Relaxed structures: Fm-3m Au(100) on P4/nmm SnO(001)

9 cells of Au(100) on 5 of SnO(001), with [01-1] along [120]; the film is strained by −2.6% and −2.6% in the plane and +4.1% along its normal. The learned potential PET-MAD placed the film on the substrate, for up to three pairs of terminations. DFT then relaxed up to 6 Å on each side of the interface, with the rest of the substrate held and the rest of the film rigid, and the same atoms of each slab alone.

The strained slab of Fm-3m Au(100) alone (Au54), relaxed in r2SCAN+rVV10:
54
Lattice="3.7972 7.5945 0 -7.5945 3.7972 0 0 0 24" pbc="T T F"
Au -1.903 2.519 6.745
Au -4.434 3.785 6.745
Au -6.966 5.051 6.745
Au -0.638 5.051 6.745
Au -3.17 6.317 6.745
Au -5.701 7.582 6.745
Au 0.628 7.582 6.745
Au -1.903 8.848 6.745
Au -4.435 10.114 6.745
Au -0.006 3.154 8.827
Au -2.537 4.419 8.827
Au -5.069 5.685 8.827
Au 1.261 5.685 8.826
Au -1.271 6.95 8.827
Au -3.802 8.216 8.827
Au 2.527 8.216 8.827
Au -0.005 9.481 8.827
Au -2.536 10.747 8.827
Au 0.628 1.256 10.936
Au -1.904 2.522 10.936
Au -4.435 3.787 10.936
Au 1.894 3.787 10.936
Au -0.638 5.053 10.936
Au -3.169 6.318 10.936
Au 3.16 6.319 10.936
Au 0.628 7.584 10.936
Au -1.903 8.85 10.936
Au -0.005 3.155 13.066
Au -2.536 4.42 13.066
Au -5.068 5.686 13.066
Au 1.261 5.686 13.066
Au -1.271 6.952 13.066
Au -3.802 8.217 13.066
Au 2.527 8.217 13.066
Au -0.005 9.483 13.066
Au -2.536 10.749 13.066
Au 0.625 1.25 15.221
Au -1.907 2.516 15.221
Au -4.438 3.781 15.221
Au 1.89 3.781 15.221
Au -0.641 5.047 15.221
Au -3.173 6.313 15.221
Au 3.156 6.313 15.221
Au 0.625 7.579 15.221
Au -1.907 8.845 15.221
Au -0.007 3.149 17.369
Au -2.538 4.415 17.369
Au -5.07 5.681 17.369
Au 1.259 5.681 17.369
Au -1.272 6.946 17.369
Au -3.804 8.212 17.369
Au 2.525 8.212 17.369
Au -0.007 9.478 17.369
Au -2.538 10.743 17.369
